Relaxed point defects in NdPt3Be2 (P6/mmm)

Each is one defect in a periodic cell, named by the atoms that it adds and removes. Nearby atoms may have rearranged, and its site needn't be the most stable one. Unless it was free, the lattice is the bulk crystal's, which may come from another functional.

One Pt vacancy (Be18Nd9Pt26), relaxed in r2SCAN:
53
Lattice="0 9.5007 0 8.2278 -4.7503 0 0 0 -10.5974" pbc="T T T"
Be 2.743 -1.546 -10.563
Be 2.743 1.546 -10.563
Pt 6.857 -2.375 -8.831
Pt 4.093 -2.328 -8.831
Pt 8.208 0 -8.831
Pt 1.392 2.328 -8.831
Pt 4.093 2.328 -8.831
Pt 6.857 2.375 -8.831
Pt 5.505 4.75 -8.831
Pt 1.392 7.173 -8.831
Be 5.499 -3.153 -7.066
Be 8.214 -1.598 -7.066
Be 2.743 -1.546 -7.099
Nd 5.487 0 -7.063
Be 2.743 1.546 -7.099
Be 8.214 1.598 -7.066
Be 5.499 3.153 -7.066
Nd 2.743 4.75 -7.057
Nd 8.226 4.75 -7.063
Pt 4.112 -2.375 -5.324
Pt 6.857 -2.375 -5.283
Pt 2.743 0 -5.319
Pt 1.373 2.375 -5.324
Pt 4.112 2.375 -5.324
Pt 6.857 2.375 -5.283
Pt 0.004 4.75 -5.316
Pt 5.481 4.75 -5.316
Pt 1.373 7.126 -5.324
Nd 5.498 0 -3.532
Be 2.743 1.596 -3.532
Be 0.031 3.171 -3.532
Be 5.454 3.171 -3.532
Nd 2.743 4.75 -3.532
Nd 8.215 4.75 -3.532
Be 0.031 6.33 -3.532
Be 5.454 6.33 -3.532
Be 2.743 7.905 -3.532
Pt 6.857 -2.375 -1.782
Pt 6.857 2.375 -1.782
Pt 4.112 -2.375 -1.741
Pt 2.743 0 -1.746
Pt 1.373 2.375 -1.741
Pt 4.112 2.375 -1.741
Pt 0.004 4.75 -1.749
Pt 5.481 4.75 -1.749
Pt 1.373 7.126 -1.741
Be 5.499 -3.153 0.001
Be 8.214 -1.598 0.001
Nd 5.487 0 -0.002
Be 8.214 1.598 0.001
Be 5.499 3.153 0.001
Nd 2.743 4.75 -0.008
Nd 8.226 4.75 -0.002
